Relaxed structures from a DFT study of these cases:
- a single Cu adatom on a free monolayer of MoS2, with one top S in 16 missing
- a 2-atom Cu cluster on a free monolayer of MoS2, with one top S in 16 missing
- a 3-atom Cu cluster on a free monolayer of MoS2, with one top S in 16 missing
- a 4-atom Cu cluster on a free monolayer of MoS2, with one top S in 16 missing
- a 5-atom Cu cluster on a free monolayer of MoS2, with one top S in 16 missing
- a 6-atom Cu cluster on a free monolayer of MoS2, with one top S in 16 missing

They can include metastable forms and reference structures, such as a clean host or a free molecule. Learned potentials proposed many of the starting structures, and made any amorphous part.

A slab (Cu5Mo16S31, net moment 1 μB), relaxed in r2SCAN+rVV10 with the first atom held:
52
Lattice="12.6927 0 0 -6.3464 10.9922 0 0 0 21.7" pbc="T T F"
S 1.587 0.916 2.052
S 4.728 6.391 1.906
S 7.958 6.416 1.94
S 3.157 9.176 1.931
S 4.761 0.945 2.014
S 7.963 0.948 2.022
S 11.112 0.975 1.993
S 3.161 3.647 2.019
S -0.01 3.664 2.04
S 6.346 3.664 1.988
S 9.544 3.675 2.031
S -1.586 6.418 2.004
S 1.571 6.4 1.976
S -3.177 9.19 2.024
S 0.024 9.185 1.979
S 6.373 9.206 1.959
Mo 6.285 7.338 3.413
Mo 4.758 4.599 3.537
Mo 7.925 4.591 3.527
Mo -3.17 7.34 3.549
Mo 3.176 7.342 3.496
Mo 0.016 7.351 3.533
Mo -1.54 10.102 3.543
Mo 1.618 10.087 3.545
Mo 4.748 10.08 3.455
Mo -0.002 1.831 3.603
Mo 3.18 1.834 3.6
Mo 9.538 1.849 3.594
Mo 6.358 1.851 3.567
Mo -1.581 4.607 3.596
Mo 1.587 4.59 3.569
Mo -4.788 10.085 3.576
S 7.821 6.478 5.005
S 11.134 0.84 5.111
S 4.789 0.923 5.128
S 7.946 0.916 5.12
S 0.008 3.682 5.143
S 3.188 3.698 5.124
S 6.344 3.695 5.103
S 1.609 6.446 5.087
S -1.557 6.462 5.134
S 4.768 6.489 5.062
S 3.265 9.145 5.074
S -3.101 9.188 5.114
S 0.044 9.174 5.103
S 1.57 0.91 5.198
S 9.504 3.733 5.174
Cu 6.029 8.997 5.443
Cu -4.798 9.966 6.441
Cu 8.892 5.517 6.82
Cu -2.802 7.644 6.818
Cu 7.52 7.697 6.944

A slab (Cu5Mo16S31, net moment 1 μB), relaxed in r2SCAN+rVV10 with the first atom held:
52
Lattice="12.6927 0 0 -6.3464 10.9922 0 0 0 21.7" pbc="T T F"
S 1.587 0.916 2.052
S 7.92 0.912 2.031
S 11.104 0.972 1.99
S 0.005 3.689 2.024
S 3.167 3.672 2.036
S 6.331 3.655 2.028
S 9.517 3.684 2.006
S -1.592 6.438 2.043
S 7.932 6.426 2.05
S 3.142 9.146 2.009
S 4.752 0.908 2.055
S 1.587 6.433 2.051
S 4.758 6.415 2.055
S -3.191 9.171 2.086
S -0.023 9.177 2.061
S 6.341 9.157 2.071
Mo 4.716 10.123 3.505
Mo 6.344 1.828 3.594
Mo -0.006 1.866 3.579
Mo 3.178 1.853 3.599
Mo 9.511 1.859 3.56
Mo -1.589 4.595 3.58
Mo 1.584 4.596 3.594
Mo 4.756 4.573 3.596
Mo 7.928 4.563 3.57
Mo -3.169 7.321 3.624
Mo -0.004 7.339 3.608
Mo 3.176 7.332 3.615
Mo 6.331 7.313 3.603
Mo -4.789 10.088 3.61
Mo -1.593 10.089 3.636
Mo 1.587 10.076 3.598
S 7.943 0.925 5.136
S 11.1 0.929 5.13
S -0.01 3.686 5.142
S 6.349 3.659 5.142
S 9.519 3.666 5.129
S 3.234 9.18 5.14
S 4.763 0.938 5.165
S 1.573 0.959 5.163
S 3.166 3.679 5.157
S -1.573 6.403 5.159
S 1.58 6.422 5.159
S 4.743 6.393 5.195
S 7.962 6.356 5.156
S -3.207 9.14 5.19
S 0.013 9.166 5.171
Cu 6.042 9.188 5.397
Cu 6.457 7.199 6.55
Cu 0.024 0.183 6.639
Cu -4.74 9.251 6.748
Cu 5.89 9.145 7.806

A slab (Cu5Mo16S31, net moment 1 μB), relaxed in r2SCAN+rVV10 with the first atom held:
52
Lattice="12.6927 0 0 -6.3464 10.9922 0 0 0 21.7" pbc="T T F"
S 1.587 0.916 2.052
S 4.765 0.894 2.013
S 7.961 0.891 2.012
S 6.359 3.648 2
S 0.011 3.662 2.046
S 3.167 3.655 2.015
S 9.547 3.654 2.012
S 0.014 9.147 2.031
S 11.14 0.91 2.054
S -1.599 6.432 2.067
S 1.616 6.427 2.065
S 4.755 6.401 2.068
S 7.958 6.41 2.074
S -3.177 9.146 2.075
S 3.205 9.14 2.074
S 6.363 9.14 2.19
Mo 0.019 1.849 3.62
Mo 3.193 1.837 3.578
Mo 6.364 1.813 3.554
Mo 9.532 1.833 3.575
Mo 4.763 4.533 3.569
Mo 7.953 4.534 3.565
Mo -1.577 4.581 3.595
Mo 1.599 4.58 3.595
Mo 6.348 7.231 3.629
Mo -3.168 7.328 3.647
Mo 0.012 7.324 3.609
Mo 3.19 7.316 3.645
Mo -4.712 10.124 3.635
Mo -1.56 10.07 3.586
Mo 1.59 10.067 3.587
Mo 4.745 10.11 3.635
S 4.794 0.923 5.119
S 7.933 0.92 5.118
S 6.36 3.621 5.112
S 9.531 3.648 5.135
S 3.183 3.651 5.139
S 1.636 0.989 5.213
S 11.09 0.977 5.209
S 0.01 3.685 5.159
S 4.749 6.286 5.229
S 7.956 6.289 5.223
S -1.568 6.402 5.169
S 1.586 6.399 5.17
S -3.094 9.196 5.227
S 0.014 9.16 5.151
S 3.122 9.183 5.225
Cu 5.168 8.536 5.783
Cu 7.551 8.537 5.77
Cu 6.366 10.572 5.893
Cu 6.359 6.75 6.78
Cu 6.369 8.938 7.811

A slab (Cu5Mo16S31, net moment 1 μB), relaxed in r2SCAN+rVV10 with the first atom held:
52
Lattice="12.6927 0 0 -6.3464 10.9922 0 0 0 21.7" pbc="T T F"
S 1.587 0.916 2.052
S 4.771 0.895 2.006
S 7.96 0.903 2.006
S 0.032 3.648 2.045
S 3.171 3.656 1.982
S 6.383 3.65 1.966
S 9.562 3.668 2.002
S -1.533 6.418 2.027
S 4.745 6.429 1.985
S 8.009 6.397 1.956
S -3.158 9.16 2.022
S 0.019 9.159 2.04
S 11.136 0.92 2.074
S 1.625 6.432 2.06
S 3.222 9.178 2.091
S 6.353 9.203 2.102
Mo 6.367 1.828 3.542
Mo 4.784 4.553 3.501
Mo 7.966 4.584 3.536
Mo 6.434 7.279 3.468
Mo 0.016 1.848 3.629
Mo 3.209 1.844 3.557
Mo 9.518 1.863 3.57
Mo -1.554 4.587 3.58
Mo 1.621 4.577 3.588
Mo -3.141 7.315 3.569
Mo 0.028 7.338 3.607
Mo 3.206 7.333 3.612
Mo -4.713 10.066 3.596
Mo -1.578 10.069 3.588
Mo 1.586 10.093 3.598
Mo 4.782 10.136 3.657
S 4.792 0.927 5.111
S 7.923 0.95 5.124
S 3.232 3.673 5.108
S 6.372 3.662 5.075
S 9.523 3.7 5.12
S 4.894 6.344 5.07
S -1.567 6.411 5.138
S 7.963 6.434 5.143
S 1.687 0.963 5.187
S 11.046 1.034 5.224
S 0.028 3.685 5.154
S 1.588 6.386 5.191
S -3.181 9.126 5.168
S 0 9.172 5.155
S 3.175 9.217 5.178
Cu 6.889 8.496 5.661
Cu 6.376 10.72 5.831
Cu 3.237 7.291 6.449
Cu 4.799 9.219 6.692
Cu 5.546 7.098 7.153

A slab (Cu5Mo16S31, net moment 1 μB), relaxed in r2SCAN+rVV10 with the first atom held:
52
Lattice="12.6927 0 0 -6.3464 10.9922 0 0 0 21.7" pbc="T T F"
S 1.587 0.916 2.052
S 3.114 9.177 1.928
S 7.91 0.944 2.043
S 11.099 0.946 1.993
S -0.014 3.649 2.033
S 9.497 3.666 2.04
S -1.606 6.403 1.999
S 1.55 6.393 1.981
S 4.762 6.399 1.997
S 7.915 6.411 2.027
S -3.182 9.186 2.023
S -0.018 9.178 2.003
S 6.354 9.159 2.006
S 4.76 0.948 2.055
S 3.173 3.651 2.05
S 6.337 3.675 2.071
Mo -0.018 7.332 3.546
Mo 3.142 7.358 3.49
Mo 4.704 10.042 3.46
Mo -0.011 1.817 3.597
Mo 3.169 1.83 3.622
Mo 6.342 1.845 3.625
Mo 9.515 1.827 3.59
Mo -1.6 4.582 3.579
Mo 1.573 4.58 3.576
Mo 4.741 4.592 3.609
Mo 7.926 4.59 3.606
Mo -3.175 7.346 3.552
Mo 6.299 7.355 3.556
Mo -4.785 10.081 3.568
Mo -1.578 10.095 3.576
Mo 1.578 10.077 3.56
S 11.122 0.813 5.099
S 7.941 0.899 5.146
S -0.017 3.67 5.132
S -1.592 6.422 5.113
S 1.578 6.437 5.089
S 4.69 6.488 5.108
S 7.902 6.495 5.13
S -3.147 9.149 5.131
S 3.216 9.139 5.096
S 0.009 9.152 5.117
S 1.547 0.905 5.197
S 4.759 0.908 5.168
S 3.147 3.681 5.159
S 6.335 3.715 5.205
S 9.526 3.661 5.153
Cu 5.914 9.079 5.541
Cu -4.807 9.963 6.394
Cu 6.75 5.334 6.866
Cu 7.324 7.748 7.028
Cu 5.16 7.062 7.173

A slab (Cu5Mo16S31, net moment 1 μB), relaxed in r2SCAN+rVV10 with the first atom held:
52
Lattice="12.6927 0 0 -6.3464 10.9922 0 0 0 21.7" pbc="T T F"
S 1.587 0.916 2.052
S 4.761 0.938 2.019
S 7.931 0.939 2.019
S 11.106 0.955 2.002
S -0.01 3.658 2.044
S 3.173 3.672 2.03
S 6.352 3.689 2.046
S -1.606 6.409 2.036
S 1.576 6.404 2.018
S 3.125 9.138 1.984
S -3.186 9.159 2.05
S -0.02 9.158 1.996
S 9.499 3.682 2.051
S 4.773 6.43 2.063
S 7.915 6.434 2.091
S 6.352 9.172 2.081
Mo 1.555 10.08 3.547
Mo 4.693 10.097 3.499
Mo 0.001 1.83 3.608
Mo 3.181 1.846 3.585
Mo 6.348 1.846 3.582
Mo 9.523 1.839 3.587
Mo -1.592 4.583 3.6
Mo 1.579 4.582 3.587
Mo 4.75 4.575 3.593
Mo 7.924 4.584 3.628
Mo -3.157 7.333 3.622
Mo -0.009 7.33 3.572
Mo 3.143 7.326 3.579
Mo 6.331 7.363 3.629
Mo -4.749 10.104 3.61
Mo -1.572 10.095 3.562
S 4.77 0.924 5.131
S 7.929 0.913 5.122
S 11.121 0.858 5.133
S -0.005 3.67 5.149
S 3.162 3.669 5.147
S 1.566 6.415 5.137
S 0.001 9.167 5.119
S 3.145 9.176 5.119
S 1.604 0.95 5.191
S 6.334 3.656 5.157
S 9.528 3.653 5.162
S -1.561 6.407 5.152
S 4.722 6.405 5.172
S 7.958 6.442 5.19
S -3.097 9.164 5.157
Cu 6.149 9.466 5.403
Cu -4.594 10.041 6.522
Cu 4.584 8.166 6.607
Cu 7.01 7.716 6.678
Cu 6.136 9.547 7.807

A slab (Cu5Mo16S31, net moment 1 μB), relaxed in r2SCAN+rVV10 with the first atom held:
52
Lattice="12.6927 0 0 -6.3464 10.9922 0 0 0 21.7" pbc="T T F"
S 1.587 0.916 2.052
S 4.768 0.897 2.011
S 7.96 0.897 2.012
S 6.364 3.649 1.996
S 0.016 3.665 2.045
S 3.173 3.658 2.009
S 9.554 3.657 2.01
S 0.017 9.151 2.029
S 11.14 0.914 2.053
S -1.594 6.434 2.067
S 1.624 6.433 2.065
S 4.76 6.41 2.07
S 7.964 6.412 2.072
S -3.176 9.148 2.076
S 3.209 9.147 2.075
S 6.364 9.142 2.19
Mo 3.195 1.84 3.572
Mo 6.364 1.818 3.555
Mo 9.532 1.839 3.573
Mo 0.018 1.851 3.618
Mo 4.768 4.536 3.56
Mo 7.958 4.537 3.561
Mo -1.572 4.583 3.595
Mo 1.605 4.583 3.594
Mo 6.359 7.235 3.627
Mo -3.164 7.329 3.647
Mo 0.016 7.329 3.606
Mo 3.195 7.326 3.645
Mo -4.714 10.123 3.636
Mo -1.558 10.072 3.585
Mo 1.592 10.072 3.585
Mo 4.749 10.118 3.636
S 4.793 0.925 5.117
S 7.934 0.924 5.117
S 6.363 3.629 5.108
S 3.192 3.652 5.132
S 9.534 3.652 5.133
S 0.017 9.163 5.15
S 1.637 0.986 5.208
S 11.092 0.982 5.208
S 0.017 3.688 5.156
S 4.76 6.289 5.225
S 7.961 6.289 5.226
S -1.56 6.405 5.167
S 1.591 6.404 5.167
S -3.093 9.2 5.227
S 3.127 9.195 5.226
Cu 5.169 8.529 5.773
Cu 7.558 8.528 5.768
Cu 6.366 10.562 5.88
Cu 6.362 6.745 6.78
Cu 6.367 8.933 7.804

A slab (Cu5Mo16S31, net moment 1 μB), relaxed in PBEsol with the first atom held:
52
Lattice="12.6927 0 0 -6.3464 10.9922 0 0 0 21.7" pbc="T T F"
S 1.587 0.916 2.052
S 3.109 9.189 1.919
S 7.907 0.954 2.039
S 11.097 0.956 1.986
S -0.019 3.655 2.023
S 3.169 3.653 2.042
S 9.491 3.674 2.033
S -1.614 6.412 1.988
S 1.541 6.398 1.966
S 4.757 6.399 1.989
S 7.906 6.421 2.025
S -3.193 9.206 2.025
S -0.023 9.19 1.994
S 6.353 9.164 2.009
S 4.759 0.961 2.05
S 6.336 3.684 2.067
Mo 4.699 10.054 3.446
Mo -0.024 7.341 3.526
Mo -3.178 7.359 3.537
Mo 3.135 7.363 3.469
Mo 6.285 7.355 3.546
Mo 1.575 10.084 3.544
Mo -0.011 1.827 3.583
Mo 3.166 1.838 3.61
Mo 9.515 1.836 3.578
Mo 6.341 1.856 3.614
Mo -1.604 4.591 3.562
Mo 1.568 4.588 3.556
Mo 4.735 4.597 3.594
Mo 7.924 4.6 3.595
Mo -4.791 10.089 3.57
Mo -1.58 10.106 3.564
S 11.121 0.821 5.076
S 4.758 0.918 5.148
S 7.939 0.904 5.125
S -0.02 3.682 5.107
S 3.139 3.691 5.135
S 9.525 3.67 5.129
S -1.594 6.432 5.086
S 1.573 6.447 5.06
S 4.672 6.494 5.085
S 7.897 6.506 5.107
S 3.214 9.14 5.069
S -3.144 9.154 5.111
S 0.007 9.157 5.092
S 1.543 0.918 5.175
S 6.332 3.732 5.184
Cu 5.908 9.082 5.508
Cu -4.807 9.974 6.35
Cu 6.744 5.35 6.822
Cu 7.326 7.761 6.99
Cu 5.161 7.079 7.128

A slab (Cu5Mo16S31, net moment 1 μB), relaxed in rev-vdW-DF2 with the first atom held:
52
Lattice="12.6927 0 0 -6.3464 10.9922 0 0 0 21.7" pbc="T T F"
S 1.587 0.916 2.052
S 3.122 9.183 1.935
S 7.913 0.946 2.04
S 11.1 0.94 1.999
S 4.759 0.952 2.048
S -0.016 3.651 2.032
S 3.172 3.654 2.046
S 9.497 3.667 2.037
S -1.613 6.409 1.999
S 1.548 6.396 1.98
S 4.759 6.399 1.995
S 7.907 6.418 2.025
S -3.19 9.195 2.023
S -0.018 9.182 2.001
S 6.351 9.161 2.013
S 6.336 3.679 2.063
Mo 3.14 7.358 3.505
Mo 4.711 10.041 3.489
Mo -0.009 1.821 3.609
Mo 3.169 1.834 3.629
Mo 6.342 1.849 3.629
Mo 9.516 1.83 3.601
Mo -1.603 4.587 3.588
Mo 1.572 4.583 3.585
Mo 4.741 4.593 3.617
Mo 7.923 4.594 3.612
Mo -0.022 7.336 3.556
Mo -3.182 7.355 3.563
Mo 6.288 7.354 3.57
Mo -4.788 10.085 3.587
Mo -1.58 10.099 3.583
Mo 1.577 10.08 3.57
S 11.121 0.824 5.126
S -1.598 6.428 5.134
S 1.572 6.44 5.111
S 4.683 6.486 5.13
S 3.206 9.139 5.122
S 0.005 9.156 5.137
S 1.552 0.914 5.214
S 4.761 0.913 5.186
S 7.939 0.904 5.168
S -0.019 3.676 5.154
S 3.147 3.684 5.179
S 6.34 3.718 5.219
S 9.523 3.666 5.171
S 7.895 6.493 5.152
S -3.148 9.155 5.151
Cu 5.94 9.061 5.578
Cu -4.794 9.986 6.481
Cu 6.781 5.297 6.984
Cu 7.342 7.756 7.146
Cu 5.156 7.024 7.245

A slab (Cu5Mo16S31, net moment 1 μB), relaxed in PBEsol with the first atom held:
52
Lattice="12.6927 0 0 -6.3464 10.9922 0 0 0 21.7" pbc="T T F"
S 1.587 0.916 2.052
S 4.755 0.954 2
S 7.925 0.957 1.993
S 11.106 0.97 1.986
S -0.008 3.665 2.029
S 3.174 3.689 2.018
S 6.347 3.708 2.031
S 9.494 3.7 2.03
S -1.608 6.42 2.015
S 1.586 6.417 2.007
S 3.118 9.144 1.97
S -3.197 9.172 2.044
S -0.028 9.166 1.97
S 4.79 6.457 2.081
S 7.897 6.457 2.099
S 6.353 9.179 2.105
Mo -0.009 7.341 3.542
Mo -1.574 10.107 3.534
Mo 1.542 10.095 3.511
Mo 4.67 10.118 3.478
Mo -0.001 1.842 3.59
Mo 3.18 1.861 3.564
Mo 6.344 1.86 3.552
Mo 9.518 1.855 3.555
Mo -1.592 4.595 3.571
Mo 1.578 4.595 3.565
Mo 4.749 4.587 3.58
Mo 7.921 4.594 3.608
Mo -3.15 7.342 3.604
Mo 3.141 7.341 3.573
Mo -4.741 10.113 3.614
Mo 6.337 7.382 3.66
S 4.77 0.935 5.096
S 7.923 0.926 5.08
S 11.11 0.877 5.101
S -0.008 3.685 5.118
S 3.157 3.68 5.121
S 6.333 3.661 5.128
S 9.53 3.661 5.126
S -1.55 6.414 5.119
S 1.557 6.426 5.109
S -3.074 9.168 5.135
S -0.003 9.179 5.08
S 3.113 9.206 5.087
S 1.607 0.971 5.17
S 4.712 6.404 5.17
S 7.995 6.429 5.171
Cu 6.116 9.537 5.375
Cu 6.936 7.704 6.54
Cu 4.546 8.209 6.52
Cu -4.599 10.018 6.46
Cu 6.148 9.51 7.773

A slab (Cu5Mo16S31, net moment 1 μB), relaxed in rev-vdW-DF2 with the first atom held:
52
Lattice="12.6927 0 0 -6.3464 10.9922 0 0 0 21.7" pbc="T T F"
S 1.587 0.916 2.052
S 4.77 0.945 2.011
S 7.941 0.945 2.02
S 11.11 0.954 2.013
S -0.01 3.663 2.04
S 3.174 3.678 2.016
S 6.363 3.693 2.039
S -1.605 6.418 2.035
S 1.58 6.415 2.011
S -0.009 9.165 1.994
S 3.146 9.156 1.993
S 9.504 3.689 2.052
S 4.781 6.439 2.053
S 7.916 6.441 2.09
S -3.187 9.17 2.052
S 6.358 9.182 2.093
Mo 4.71 10.105 3.537
Mo 0.003 1.84 3.621
Mo 9.528 1.847 3.602
Mo 3.187 1.854 3.585
Mo 6.356 1.852 3.589
Mo -1.588 4.593 3.61
Mo 1.583 4.59 3.589
Mo 4.754 4.578 3.589
Mo 7.929 4.593 3.639
Mo -3.156 7.341 3.636
Mo -0.004 7.338 3.58
Mo 3.151 7.334 3.585
Mo 6.337 7.366 3.642
Mo -4.744 10.107 3.634
Mo -1.563 10.102 3.567
Mo 1.567 10.087 3.559
S 4.775 0.932 5.147
S 7.934 0.918 5.146
S 0.009 9.174 5.14
S 11.123 0.877 5.163
S 1.613 0.973 5.206
S 0.002 3.683 5.17
S 3.168 3.677 5.158
S 6.334 3.664 5.173
S 9.532 3.664 5.186
S -1.556 6.416 5.174
S 1.571 6.421 5.153
S 4.716 6.402 5.173
S 7.952 6.456 5.213
S -3.083 9.173 5.176
S 3.156 9.173 5.151
Cu 6.193 9.377 5.43
Cu -4.567 10.077 6.591
Cu 4.629 8.115 6.711
Cu 7.113 7.713 6.828
Cu 6.145 9.59 7.87

A slab (Cu6Mo16S31), relaxed in r2SCAN+rVV10 with the first atom held:
53
Lattice="12.6927 0 0 -6.3464 10.9922 0 0 0 21.7" pbc="T T F"
S 1.587 0.916 2.052
S 11.077 0.816 2.117
S -3.177 9.03 2.103
S 6.299 8.999 2.106
S 4.753 0.804 2.205
S 7.908 0.791 2.213
S 6.311 3.512 2.206
S 9.508 3.525 2.175
S -0.022 3.604 2.153
S 3.17 3.573 2.198
S -1.604 6.308 2.175
S 1.57 6.321 2.2
S 4.73 6.281 2.207
S 7.889 6.254 2.161
S -0.012 9.047 2.202
S 3.15 9.037 2.17
Mo -4.848 10.084 3.519
Mo -0.017 1.744 3.669
Mo 3.136 1.725 3.728
Mo 9.525 1.696 3.74
Mo 7.917 4.416 3.725
Mo -1.608 4.472 3.728
Mo 1.566 4.479 3.74
Mo -3.235 7.19 3.691
Mo 6.316 7.2 3.711
Mo -1.622 9.957 3.716
Mo 4.796 9.988 3.655
Mo 6.329 1.698 3.784
Mo 4.746 4.458 3.775
Mo -0.027 7.219 3.756
Mo 3.166 7.223 3.764
Mo 1.59 9.958 3.758
S -3.438 9.09 5.125
S 1.495 0.762 5.231
S 4.698 0.786 5.336
S 7.947 0.788 5.316
S 11.175 0.757 5.266
S -0.027 3.545 5.27
S 3.132 3.541 5.304
S 6.34 3.536 5.321
S 9.519 3.526 5.293
S 7.902 6.239 5.263
S -1.643 6.331 5.304
S 1.564 6.303 5.306
S 4.751 6.33 5.344
S -0.013 9.038 5.328
S 3.262 9.068 5.275
Cu 6.452 9.462 5.596
Cu 6.317 7.417 6.619
Cu -1.839 9.732 6.571
Cu -4.288 8.761 7.169
Cu -2.215 7.453 7.268
Cu 8.3 6.468 7.52

A slab (Cu6Mo16S31, net moment 2 μB), relaxed in r2SCAN+rVV10 with the first atom held:
53
Lattice="12.6927 0 0 -6.3464 10.9922 0 0 0 21.7" pbc="T T F"
S 1.587 0.916 2.052
S 4.748 0.897 2.093
S 7.91 0.893 2.082
S 11.094 0.911 2.052
S 3.174 3.648 2.096
S 6.324 3.644 2.088
S 0.001 3.663 2.064
S 9.504 3.654 2.058
S -1.6 6.407 2.077
S 1.587 6.401 2.09
S 4.759 6.396 2.124
S 7.91 6.408 2.095
S -3.162 9.13 2.076
S 3.153 9.131 2.094
S 6.331 9.132 2.111
S -0.005 9.15 2.087
Mo -0.004 1.829 3.61
Mo 3.155 1.813 3.646
Mo 6.332 1.813 3.646
Mo 9.502 1.829 3.614
Mo 7.924 4.55 3.623
Mo -1.595 4.566 3.62
Mo 1.578 4.567 3.64
Mo -3.177 7.301 3.645
Mo -0.009 7.312 3.639
Mo -4.756 10.078 3.586
Mo -1.583 10.057 3.646
Mo 4.743 10.087 3.607
Mo 4.755 4.548 3.666
Mo 3.16 7.304 3.664
Mo 6.345 7.315 3.662
Mo 1.569 10.063 3.652
S 1.533 0.864 5.192
S 4.746 0.898 5.2
S 7.927 0.909 5.192
S 11.111 0.933 5.158
S -0.015 3.649 5.178
S 3.148 3.635 5.207
S 6.349 3.636 5.203
S 9.516 3.648 5.179
S -1.587 6.383 5.194
S 1.559 6.388 5.201
S 4.732 6.384 5.247
S 7.941 6.363 5.219
S -0.01 9.137 5.206
S 3.18 9.133 5.194
S -3.212 9.15 5.191
Cu 6.399 9.39 5.568
Cu 6.177 7.266 6.661
Cu -4.406 8.263 6.843
Cu 4.385 9.193 6.998
Cu 11.821 0.238 7.147
Cu 6.497 9.27 7.997

A slab (Cu6Mo16S31), relaxed in r2SCAN+rVV10 with the first atom held:
53
Lattice="12.6927 0 0 -6.3464 10.9922 0 0 0 21.7" pbc="T T F"
S 1.587 0.916 2.052
S 4.684 6.352 1.915
S 7.967 6.389 1.949
S 4.756 0.894 2.048
S 3.153 3.631 2.015
S 6.332 3.617 1.992
S 9.536 3.625 2.038
S -0.023 3.658 2.033
S -1.61 6.417 2.037
S 1.557 6.405 1.991
S 0.009 9.181 2.037
S 3.211 9.181 2.03
S 6.363 9.19 2.007
S 7.956 0.902 2.059
S 11.1 0.896 2.068
S -3.214 9.178 2.098
Mo 6.264 7.277 3.379
Mo 4.743 4.567 3.539
Mo 7.913 4.555 3.521
Mo 3.165 7.302 3.531
Mo 0.003 1.844 3.607
Mo 3.175 1.832 3.601
Mo 6.347 1.817 3.592
Mo 9.523 1.817 3.627
Mo -1.593 4.584 3.599
Mo 1.574 4.581 3.568
Mo -3.204 7.31 3.596
Mo 0.005 7.339 3.565
Mo -1.572 10.073 3.611
Mo 1.613 10.067 3.603
Mo 4.848 10.063 3.603
Mo -4.854 10.154 3.615
S 7.781 6.413 5.005
S 0.002 3.683 5.148
S 3.175 3.688 5.125
S 6.333 3.67 5.108
S -1.552 6.427 5.149
S 1.592 6.418 5.11
S 4.742 6.442 5.095
S 3.252 9.115 5.125
S 4.769 0.917 5.158
S 7.929 0.898 5.163
S 11.138 0.906 5.208
S 1.579 0.981 5.217
S 9.488 3.708 5.167
S 0.025 9.146 5.154
S -3.22 9.186 5.176
Cu 6.103 8.179 5.817
Cu 6.353 10.459 5.941
Cu -2.854 7.372 6.73
Cu 9.219 5.075 6.978
Cu -4.687 9.101 6.957
Cu 7.623 6.831 7.308

A slab (Cu6Mo16S31, net moment 2 μB), relaxed in r2SCAN+rVV10 with the first atom held:
53
Lattice="12.6927 0 0 -6.3464 10.9922 0 0 0 21.7" pbc="T T F"
S 1.587 0.916 2.052
S 7.903 0.885 2.016
S 11.115 0.912 2.011
S 6.31 3.643 2.017
S 0.027 3.669 2.028
S 9.534 3.666 1.968
S -1.563 6.422 2.028
S 7.941 6.411 2.011
S 4.734 0.894 2.058
S 3.174 3.654 2.062
S 1.623 6.425 2.083
S 4.749 6.411 2.084
S -3.166 9.149 2.052
S 3.173 9.14 2.084
S 6.329 9.143 2.098
S -0.003 9.156 2.062
Mo 9.496 1.843 3.525
Mo 7.937 4.543 3.525
Mo -0.011 1.846 3.59
Mo 3.17 1.828 3.623
Mo 6.333 1.817 3.586
Mo -1.58 4.577 3.562
Mo 1.593 4.578 3.615
Mo 4.761 4.562 3.615
Mo -3.16 7.301 3.59
Mo 0.008 7.324 3.615
Mo 6.369 7.282 3.597
Mo -4.759 10.069 3.58
Mo -1.585 10.064 3.624
Mo 1.578 10.076 3.614
Mo 4.738 10.108 3.597
Mo 3.193 7.332 3.669
S 7.936 0.935 5.128
S 11.051 1.006 5.124
S 6.371 3.646 5.129
S -0.014 3.674 5.144
S 9.514 3.654 5.093
S 7.99 6.309 5.124
S -1.578 6.384 5.144
S 1.541 0.893 5.169
S 4.765 0.912 5.166
S 3.173 3.657 5.177
S 1.579 6.4 5.182
S 4.79 6.385 5.222
S -3.21 9.121 5.169
S 0.001 9.152 5.176
S 3.171 9.189 5.221
Cu 6.334 9.146 5.442
Cu 6.463 7.033 6.601
Cu 4.569 10.314 6.601
Cu 0.483 0.012 6.911
Cu -4.501 8.645 6.911
Cu 6.047 8.98 7.866

A slab (Cu6Mo16S31), relaxed in PBEsol with the first atom held:
53
Lattice="12.6927 0 0 -6.3464 10.9922 0 0 0 21.7" pbc="T T F"
S 1.587 0.916 2.052
S 4.68 6.352 1.912
S 4.76 0.891 2.043
S -0.029 3.65 2.036
S 3.151 3.631 2.005
S 6.335 3.619 1.988
S 9.536 3.626 2.041
S 1.549 6.401 1.987
S 7.969 6.402 1.973
S 0.009 9.178 2.038
S 3.206 9.181 2.031
S 6.366 9.2 2.035
S 7.961 0.9 2.058
S 11.099 0.889 2.076
S -1.622 6.42 2.054
S -3.208 9.17 2.113
Mo 6.245 7.275 3.385
Mo 4.739 4.566 3.523
Mo 7.912 4.554 3.516
Mo 3.158 7.298 3.52
Mo 0.005 1.838 3.604
Mo 3.18 1.837 3.584
Mo 6.349 1.818 3.578
Mo 9.521 1.818 3.622
Mo -1.596 4.579 3.597
Mo 1.573 4.577 3.555
Mo -3.203 7.315 3.622
Mo 0.005 7.335 3.561
Mo 4.824 10.048 3.608
Mo -1.566 10.074 3.608
Mo 1.613 10.063 3.597
Mo -4.822 10.159 3.618
S 7.758 6.406 5.004
S 4.774 0.926 5.137
S 7.924 0.898 5.145
S 0.006 3.677 5.133
S 3.176 3.689 5.102
S 6.328 3.668 5.088
S -1.532 6.41 5.149
S 1.593 6.41 5.093
S 4.728 6.432 5.08
S 0.028 9.143 5.141
S 3.235 9.098 5.117
S 11.127 0.907 5.191
S 1.599 0.999 5.203
S 9.485 3.709 5.152
S -3.203 9.204 5.175
Cu 6.068 8.21 5.776
Cu 6.368 10.489 5.877
Cu -2.915 7.343 6.609
Cu 9.131 5.056 6.922
Cu -4.689 9.101 6.883
Cu 7.57 6.843 7.261
